Relaxed structures: Cmcm NiB(010) on I4/mcm Fe2B(101)

6 cells of NiB(010) on 3 of Fe2B(101), with [102] along [10-1]; the film is strained by +2.6% and −5.0% in the plane and +1.7% along its normal. The learned potential PET-MAD placed the film on the substrate, for up to three pairs of terminations. DFT then relaxed up to 6 Å on each side of the interface, with the rest of the substrate held and the rest of the film rigid, and the same atoms of each slab alone.

The interface (57 B, 42 Fe and 36 Ni atoms), relaxed in r2SCAN+rVV10:
135
Lattice="5.2391 4.028 0 -7.2649 4.028 0 0 0 34.56" pbc="T T F"
Fe -2.423 3.475 6.62
Fe 1.745 3.475 6.62
Fe -1.352 7.503 6.62
B 1.723 1.325 6.89
B -1.374 5.353 6.89
B 2.794 5.353 6.89
Fe -0.361 1.857 7.159
Fe -3.458 5.885 7.159
Fe 0.71 5.885 7.159
Fe -4.529 3.998 8.245
Fe -0.361 3.998 8.245
Fe 3.807 3.998 8.245
B 0.652 0.501 8.514
B -2.445 4.529 8.514
B 1.723 4.529 8.514
Fe -2.467 2.379 8.784
Fe 1.701 2.379 8.784
Fe -1.395 6.407 8.784
Fe -0.398 1.828 9.869
Fe -3.494 5.856 9.869
Fe 0.673 5.856 9.869
B -3.516 3.706 10.139
B 0.652 3.706 10.139
B 4.82 3.706 10.139
Fe -5.6 4.238 10.408
Fe -1.432 4.238 10.408
Fe 2.736 4.238 10.408
Fe -2.503 2.35 11.494
Fe 1.665 2.351 11.494
Fe -1.432 6.378 11.494
B -4.587 2.882 11.763
B -0.419 2.882 11.763
B 3.749 2.882 11.763
Fe -0.436 0.727 12.032
Fe -3.535 4.761 12.018
Fe 0.632 4.756 12.025
Fe -5.63 4.237 13.14
Fe -1.476 4.224 13.117
Fe 2.702 4.22 13.115
B -0.405 6.123 13.35
B -1.476 2.068 13.372
B 2.709 2.09 13.353
Fe -3.57 2.599 13.65
Fe 0.604 2.581 13.675
Fe -2.493 6.646 13.673
Fe 0.532 4.734 14.674
Fe -3.582 4.758 14.696
Fe -0.503 0.726 14.783
B -1.545 5.258 15.045
B 2.619 5.262 14.993
B 1.583 1.227 15.084
Fe -1.477 3.083 15.29
Fe 2.632 3.111 15.296
Fe -0.462 7.133 15.3
Fe -3.63 2.618 16.249
Fe -2.541 6.662 16.435
Fe 0.577 2.541 16.49
B -2.496 4.461 16.538
B 1.524 4.5 16.467
B -6.634 4.493 16.645
Fe -0.482 4.958 16.84
Fe 3.563 4.905 16.899
Fe -4.524 5.003 16.858
B 1.225 5.553 17.929
Ni -5.614 3.204 18.172
B 1.37 1.533 18.322
Ni -2.27 5.441 18.496
Ni 3.041 2.954 18.569
Ni -3.043 3.125 18.579
Ni 0.79 3.757 18.639
Ni -0.601 1.746 18.752
B -4.262 4.864 18.927
B -2.308 7.586 18.942
B 2.628 5.037 19.018
B -0.345 5.354 19.021
B -1.154 3.772 19.262
B 0.6 0.73 19.978
B -1.946 2.366 20.147
B -4.529 3.591 20.1
B -3.103 6.29 20.125
B 1.917 3.631 20.218
Ni 1.29 5.639 20.592
Ni -1.102 6.772 20.553
Ni -2.589 4.32 20.712
Ni 3.798 4.323 20.67
Ni -4.97 5.635 20.717
Ni 0.001 2.883 20.786
Ni 0.452 0.82 22.179
Ni -2.005 2.277 22.189
Ni -4.471 3.54 22.171
Ni 1.859 3.63 22.215
Ni -0.59 4.92 22.241
Ni -3.012 6.302 22.185
B 1.316 5.615 22.747
B -0.068 2.907 22.78
B -2.524 4.269 22.76
B 3.764 4.281 22.774
B -4.934 5.599 22.775
B -1.093 6.913 22.75
B -0.785 1.575 23.785
B -3.207 2.918 23.785
B 3.046 2.918 23.785
B -5.628 4.26 23.785
B 0.624 4.26 23.785
B -1.798 5.603 23.785
Ni 1.127 2.246 24.365
Ni -1.295 3.588 24.365
Ni -3.717 4.931 24.365
Ni 2.535 4.931 24.365
Ni 0.114 6.274 24.365
Ni -2.308 7.616 24.365
Ni -0.789 1.573 25.866
Ni -3.21 2.916 25.866
Ni 3.042 2.916 25.866
Ni -5.632 4.258 25.866
Ni 0.62 4.258 25.866
Ni -1.802 5.601 25.866
B 1.131 2.246 26.486
B -1.291 3.589 26.486
B -3.712 4.932 26.486
B 2.54 4.932 26.486
B 0.118 6.274 26.486
B -2.304 7.617 26.486
B 0.426 0.905 27.52
B -1.996 2.247 27.52
B -4.417 3.59 27.52
B 1.835 3.59 27.52
B -0.587 4.933 27.52
B -3.008 6.275 27.52
Ni -0.079 2.918 27.96
Ni -2.5 4.261 27.96
Ni 3.752 4.261 27.96
Ni -4.922 5.603 27.96
Ni 1.33 5.603 27.96
Ni -1.092 6.946 27.96

The strained slab of Cmcm NiB(010) alone (36 B and 36 Ni atoms), relaxed in r2SCAN+rVV10:
72
Lattice="5.2391 4.028 0 -7.2649 4.028 0 0 0 22.4" pbc="T T F"
Ni -0.791 1.593 6.52
Ni -3.212 2.935 6.52
Ni 3.039 2.935 6.52
Ni -5.634 4.278 6.52
Ni 0.618 4.278 6.52
Ni -1.804 5.621 6.52
B 1.124 2.264 6.945
B -1.298 3.607 6.945
B -3.719 4.949 6.945
B 2.533 4.949 6.945
B 0.111 6.292 6.945
B -2.31 7.635 6.945
B 0.42 0.921 7.985
B -2.002 2.264 7.985
B -4.424 3.606 7.985
B 1.828 3.606 7.985
B -0.593 4.949 7.985
B -3.015 6.292 7.985
Ni -0.087 2.935 8.615
Ni -2.509 4.277 8.615
Ni 3.743 4.277 8.615
Ni -4.93 5.62 8.615
Ni 1.322 5.62 8.615
Ni -1.1 6.963 8.615
Ni 0.419 0.921 10.111
Ni -2.002 2.263 10.111
Ni -4.424 3.606 10.111
Ni 1.828 3.606 10.111
Ni -0.593 4.949 10.111
Ni -3.015 6.291 10.111
B -0.088 2.935 10.689
B -2.509 4.278 10.689
B 3.743 4.278 10.689
B -4.931 5.62 10.689
B 1.321 5.62 10.689
B -1.101 6.963 10.689
B -0.791 1.591 11.701
B -3.213 2.934 11.701
B 3.039 2.934 11.701
B -5.634 4.277 11.701
B 0.618 4.277 11.701
B -1.804 5.62 11.701
Ni 1.12 2.262 12.281
Ni -1.301 3.605 12.281
Ni -3.723 4.948 12.281
Ni 2.529 4.948 12.281
Ni 0.108 6.29 12.281
Ni -2.314 7.633 12.281
Ni -0.795 1.589 13.781
Ni -3.217 2.932 13.781
Ni 3.035 2.932 13.781
Ni -5.638 4.275 13.781
Ni 0.614 4.275 13.781
Ni -1.808 5.618 13.781
B 1.125 2.263 14.401
B -1.297 3.606 14.401
B -3.718 4.948 14.401
B 2.534 4.948 14.401
B 0.112 6.291 14.401
B -2.31 7.634 14.401
B 0.42 0.921 15.436
B -2.002 2.264 15.436
B -4.423 3.606 15.436
B 1.829 3.606 15.436
B -0.593 4.949 15.436
B -3.014 6.292 15.436
Ni -0.085 2.935 15.876
Ni -2.506 4.277 15.876
Ni 3.745 4.277 15.876
Ni -4.928 5.62 15.876
Ni 1.324 5.62 15.876
Ni -1.098 6.963 15.876
